Relaxed structures from a DFT study of the aqueous cleavage of the In-N bond of In(OH)F(H2O)-NHIn(OH)2(H2O) (a cluster model of InN) by HF2⁻; 3 further explicit waters

They can include metastable forms and fragments. Learned potentials proposed many of the starting structures.

The reactants' complex (3 F, 15 H, 2 In, 1 N and 8 O atoms, charge -1, singlet), relaxed in B3LYP-D4 in a continuum of water:
29
pbc="F F F"
O -1.555 0.446 -1.199
In -1.709 -0.285 0.857
O -3.621 -0.368 1.565
O -1.968 -2.358 -0.12
N 0.203 -1.037 1.483
In 1.559 -1.27 -0.216
O 2.389 0.789 0.322
O 3.434 -2.114 -0.171
F 0.438 -3.082 -0.648
F -1.037 2.909 -0.832
F 1.179 1.595 2.387
O 1.366 2.243 -1.759
O 0.778 -0.404 -1.975
O -1.161 1.804 1.484
H -1.413 1.447 -1.159
H -3.833 0.471 2.002
H -1.068 -2.714 -0.397
H -2.518 -2.347 -0.919
H 0.605 -0.368 2.152
H 1.947 1.138 1.169
H 0.093 -1.933 1.964
H 3.357 -3.064 -0.344
H 2.108 1.424 -0.387
H 0.497 2.575 -1.415
H 1.161 1.324 -2.055
H -0.691 0.079 -1.59
H 0.776 -1.03 -2.715
H -0.219 1.78 1.873
H -1.1 2.351 0.643

The products' complex (3 F, 15 H, 2 In, 1 N and 8 O atoms, charge -1, singlet), relaxed in B3LYP-D4 in a continuum of water:
29
pbc="F F F"
O 1.44 -1.014 -1.766
In 0.198 0.657 -1.621
O -0.166 1.484 -3.471
O -1.532 -0.777 -1.352
N -0.683 1.861 0.001
In 0.053 -1.375 1.843
O 0.424 0.62 2.283
O -0.695 -2.593 0.31
F 0.608 -2.576 3.417
F -1.976 -1.055 2.414
F 2.952 0.924 1.18
O -3.249 0.226 0.508
O 2.064 -1.456 0.759
O 2.097 1.765 -1
H 0.93 -1.767 -2.101
H -0.576 2.355 -3.362
H -2.259 -0.384 -0.803
H -1.203 -1.549 -0.772
H -0.437 2.85 -0.08
H -0.316 1.496 0.912
H -1.704 1.781 0.028
H 0.037 -3.085 -0.091
H 1.347 0.82 2.017
H -2.835 -0.263 1.27
H -4.176 -0.053 0.489
H 1.851 -1.374 -0.225
H 2.523 -0.587 0.963
H 2.476 1.432 -0.102
H 2.806 1.638 -1.649

An intermediate (3 F, 15 H, 2 In, 1 N and 8 O atoms, charge -1, singlet), relaxed in B3LYP-D4 in a continuum of water:
29
pbc="F F F"
O -3.199 -0.578 -2.213
In -1.412 -0.028 -1.319
O -0.02 -1.419 -2.19
O -0.365 1.67 -2.013
N -0.731 -0.596 0.66
In 1.337 -0.043 1.158
O 1.461 1.749 -0.234
O 2.026 -1.279 -0.626
F 1.513 -1.712 2.478
F 3.326 0.404 1.55
F 0.648 1.304 2.651
O 2.464 -3.566 0.878
O -2.772 1.588 -0.218
O -1.369 2.72 1.765
H -2.261 2.009 0.53
H 0.172 -1.195 -3.113
H -0.92 2.462 -1.957
H -3.043 -1.366 -2.755
H -0.787 -1.615 0.748
H 2.322 1.785 -0.678
H -1.356 -0.22 1.376
H 2.217 -2.188 -0.293
H 1.805 -4.266 0.755
H 0.749 1.768 -0.981
H 2.087 -2.971 1.578
H 1.255 -1.366 -1.297
H -3.558 1.193 0.19
H -0.994 3.563 1.469
H -0.594 2.193 2.1

An intermediate (3 F, 15 H, 2 In, 1 N and 8 O atoms, charge -1, singlet), relaxed in B3LYP-D4 in a continuum of water:
29
pbc="F F F"
O 1.276 -1.438 -2.171
In -0.126 0.119 -2.108
O -0.808 0.919 -3.876
O -1.73 -1.541 -2.104
N -0.807 0.641 -0.137
In -0.358 -0.897 1.405
O 0.971 0.709 2.44
O -1.46 -2.358 0.3
F 0.204 -2.195 2.929
F -1.98 -0.175 2.596
F 2.641 1.074 0.503
O -1.203 2.294 3.061
O 1.671 -1.367 0.424
O 1.636 1.557 -1.756
H 0.853 -2.247 -2.496
H -0.378 1.774 -4.031
H -2.636 -1.211 -2.21
H -1.674 -1.94 -1.151
H -0.416 1.54 0.153
H 0.386 1.467 2.672
H -1.822 0.772 -0.155
H -1.075 -3.243 0.386
H 1.625 1.018 1.749
H -1.624 1.4 2.963
H -1.302 2.524 3.996
H 1.544 -1.529 -0.565
H 2.181 -0.512 0.449
H 2.073 1.383 -0.85
H 2.338 1.464 -2.418
